Relaxed structures from a DFT study of C on In's site in free-standing monolayer InSe

They can include metastable forms and reference structures, such as a clean host or a free molecule. Learned potentials proposed many of the starting structures, and made any amorphous part.

A slab (CIn71Se72, net moment 1 μB), relaxed in rev-vdW-DF2:
144
Lattice="24.2958 0 0 -12.1479 21.0408 0 0 0 21" pbc="T T F"
Se -8.078 16.329 7.737
Se 8.078 16.329 7.739
Se 12.148 16.296 7.696
Se 8.082 2.338 7.843
Se 12.148 2.334 7.841
Se 16.214 2.337 7.843
Se 4.007 2.403 7.79
Se 20.289 2.402 7.792
Se 6.055 5.844 7.85
Se 10.116 5.831 7.836
Se 14.18 5.83 7.837
Se -4.036 9.342 7.84
Se 4.036 9.343 7.84
Se 8.087 9.33 7.822
Se 12.148 9.325 7.819
Se 16.208 9.33 7.821
Se -6.063 12.841 7.815
Se 6.063 12.841 7.817
Se 10.11 12.822 7.8
Se 14.185 12.822 7.8
Se -2.02 12.859 7.828
Se 2.02 12.859 7.829
Se -4.046 16.366 7.81
Se 0 16.372 7.821
Se 4.046 16.366 7.81
Se -6.073 19.867 7.773
Se -2.03 19.882 7.838
Se 2.03 19.882 7.84
Se 6.072 19.866 7.773
Se -1.995 5.821 7.873
Se 1.996 5.822 7.873
Se 18.241 5.844 7.85
Se 0 9.341 7.864
Se -10.207 19.873 7.926
Se 10.206 19.874 7.926
Se 0.001 2.2 8.197
In 4.053 0.043 8.994
In 20.241 0.042 8.995
In 10.13 17.444 9.01
In 14.166 17.443 9.009
In 12.147 0 9.134
In 6.044 3.5 9.124
In 10.117 3.497 9.129
In 14.179 3.496 9.129
In 18.251 3.5 9.125
In -4.022 7.007 9.142
In 4.022 7.007 9.141
In 8.089 7 9.126
In 12.148 6.993 9.121
In 16.207 7.001 9.127
In -2.023 10.526 9.134
In 2.023 10.526 9.134
In 6.068 10.506 9.116
In 10.118 10.491 9.103
In 14.178 10.491 9.103
In 18.228 10.506 9.115
In -8.094 14.016 9.082
In -4.048 14.028 9.105
In 0 14.035 9.117
In 4.049 14.028 9.106
In 8.094 14.016 9.083
In 12.148 13.996 9.059
In -6.094 17.527 9.066
In -2.027 17.535 9.11
In 2.027 17.535 9.111
In 6.093 17.526 9.067
In -4.071 21.035 9.116
In 4.072 21.035 9.118
In 0 7.011 9.184
In 2.071 3.539 9.279
In 22.225 3.538 9.279
In 12.148 20.905 9.45
C 12.148 20.308 11.561
In 3.956 0.118 11.777
In 20.338 0.117 11.777
In 10.166 17.421 11.8
In 14.132 17.42 11.799
In 12.147 -0.001 11.942
In 6.026 3.496 11.937
In 10.113 3.491 11.935
In 14.183 3.49 11.936
In 18.269 3.497 11.938
In 8.087 6.998 11.932
In 12.148 6.991 11.928
In 16.209 6.999 11.932
In -6.08 10.529 11.921
In 2.029 10.55 11.94
In 6.079 10.529 11.922
In 10.118 10.491 11.908
In 14.178 10.491 11.908
In -2.03 10.55 11.94
In 8.111 14.039 11.896
In 12.147 13.98 11.869
In 16.186 14.039 11.895
In -4.061 14.051 11.911
In 0 14.052 11.924
In 4.061 14.051 11.913
In -6.122 17.547 11.873
In -2.037 17.546 11.915
In 2.037 17.546 11.916
In 6.121 17.547 11.875
In -4.126 21.037 11.928
In 4.128 21.037 11.93
In -4.025 7.03 11.951
In 0 7.039 11.997
In 4.025 7.03 11.951
In -1.952 3.532 12.079
In 1.951 3.532 12.079
Se -10.592 19.979 12.675
Se 10.592 19.98 12.676
Se 0 2.227 13.136
Se -6.247 19.889 13.144
Se 6.247 19.888 13.147
Se 8.071 2.33 13.211
Se 12.148 2.335 13.227
Se 16.225 2.33 13.213
Se 6.059 5.838 13.219
Se 10.118 5.832 13.22
Se 14.178 5.831 13.219
Se 18.237 5.839 13.22
Se 8.096 9.343 13.213
Se 12.148 9.338 13.204
Se 16.2 9.344 13.213
Se -4.06 9.384 13.224
Se 0 9.408 13.239
Se 4.06 9.384 13.225
Se 10.124 12.842 13.177
Se 14.172 12.843 13.175
Se -6.091 12.882 13.195
Se -2.036 12.901 13.214
Se 2.035 12.901 13.214
Se 6.091 12.882 13.195
Se 12.149 16.311 13.177
Se -8.135 16.39 13.19
Se -4.092 16.402 13.182
Se 0 16.395 13.208
Se 4.092 16.402 13.184
Se 8.136 16.39 13.19
Se -2.068 19.882 13.202
Se 2.068 19.883 13.202
Se 4.031 2.311 13.265
Se 20.265 2.311 13.265
Se -2.032 5.914 13.304
Se 2.032 5.915 13.303

A slab (CIn71Se72, charge -1), relaxed in rev-vdW-DF2:
144
Lattice="24.2958 0 0 -12.1479 21.0408 0 0 0 21" pbc="T T F"
Se 12.148 16.318 7.723
Se 8.081 2.333 7.835
Se 12.148 2.331 7.834
Se 16.215 2.333 7.837
Se 4.006 2.39 7.786
Se 20.288 2.39 7.788
Se 6.056 5.841 7.836
Se 10.116 5.83 7.827
Se 14.179 5.83 7.828
Se 18.239 5.842 7.838
Se -4.039 9.344 7.827
Se 0 9.345 7.848
Se 4.039 9.345 7.827
Se 8.091 9.335 7.814
Se 12.148 9.33 7.815
Se 16.205 9.335 7.814
Se -6.071 12.848 7.817
Se 6.071 12.848 7.818
Se 10.115 12.835 7.811
Se 14.18 12.835 7.811
Se -2.023 12.862 7.821
Se 2.023 12.862 7.822
Se -8.095 16.34 7.757
Se 8.094 16.34 7.757
Se -4.054 16.369 7.815
Se 0 16.372 7.818
Se 4.054 16.369 7.817
Se -6.081 19.863 7.782
Se -2.032 19.88 7.835
Se 2.032 19.88 7.836
Se 6.08 19.863 7.784
Se -1.998 5.823 7.854
Se 1.998 5.823 7.853
Se -10.216 19.884 7.913
Se 10.216 19.885 7.912
Se 0 2.188 8.162
In 4.024 0.027 9.016
In 20.272 0.027 9.018
In 6.032 3.492 9.113
In 10.112 3.492 9.117
In 14.183 3.492 9.119
In 18.263 3.492 9.115
In -4.019 7.003 9.125
In 4.019 7.003 9.123
In 8.086 7.002 9.112
In 12.148 6.995 9.11
In 16.21 7.002 9.114
In -6.069 10.511 9.105
In -2.024 10.525 9.119
In 2.024 10.525 9.119
In 6.069 10.511 9.106
In 10.119 10.503 9.099
In 14.177 10.503 9.099
In -8.1 14.036 9.094
In -4.054 14.031 9.103
In 0 14.034 9.108
In 4.054 14.031 9.104
In 8.1 14.036 9.095
In 12.148 14.028 9.075
In -6.111 17.527 9.082
In -2.031 17.533 9.107
In 2.031 17.533 9.108
In 6.111 17.527 9.084
In 10.146 17.493 9.055
In 14.149 17.492 9.058
In -4.084 21.028 9.112
In 0 21.036 9.126
In 4.084 21.028 9.114
In 0 7.006 9.161
In 2.045 3.521 9.25
In 22.251 3.521 9.252
In 12.148 20.896 9.556
C 12.146 19.724 11.417
In 3.906 0.089 11.803
In 20.388 0.09 11.805
In 10.205 17.494 11.837
In 14.097 17.49 11.839
In 6.018 3.49 11.924
In 10.109 3.485 11.923
In 14.187 3.485 11.924
In 18.277 3.491 11.926
In -4.02 7.018 11.933
In 4.02 7.018 11.932
In 8.086 7 11.917
In 12.148 6.992 11.916
In 16.21 7 11.918
In -6.077 10.526 11.91
In -2.029 10.545 11.925
In 2.029 10.545 11.925
In 6.078 10.527 11.91
In 10.12 10.502 11.903
In 14.176 10.502 11.903
In -4.065 14.05 11.909
In 0 14.05 11.916
In 4.065 14.05 11.911
In 12.148 14.013 11.885
In -8.112 14.055 11.906
In 8.113 14.056 11.907
In -6.144 17.538 11.891
In -2.04 17.543 11.911
In 2.041 17.543 11.912
In 6.146 17.538 11.894
In -4.138 21.027 11.923
In 0 21.034 11.934
In 4.138 21.028 11.925
In 0 7.026 11.973
In -1.938 3.499 12.053
In 1.937 3.499 12.052
Se -10.582 19.981 12.694
Se 10.581 19.985 12.696
Se -6.24 19.889 13.146
Se 6.239 19.889 13.149
Se 0 2.217 13.155
Se 8.071 2.329 13.199
Se 12.148 2.333 13.215
Se 16.224 2.329 13.201
Se 6.061 5.84 13.201
Se 10.117 5.83 13.204
Se 14.179 5.83 13.205
Se 18.235 5.841 13.203
Se 8.097 9.342 13.201
Se 12.148 9.336 13.195
Se 16.199 9.343 13.201
Se -4.056 9.374 13.207
Se 0 9.399 13.219
Se 4.056 9.374 13.207
Se 10.125 12.84 13.178
Se 14.171 12.84 13.178
Se -6.087 12.869 13.189
Se -2.033 12.893 13.202
Se 2.033 12.893 13.203
Se 6.088 12.869 13.19
Se 12.148 16.309 13.217
Se -8.126 16.369 13.216
Se -4.085 16.397 13.181
Se 0 16.39 13.201
Se 4.086 16.397 13.183
Se 8.13 16.371 13.215
Se -2.066 19.881 13.195
Se 2.065 19.881 13.196
Se 4.034 2.324 13.254
Se 20.261 2.324 13.256
Se -2.028 5.899 13.277
Se 2.029 5.899 13.276
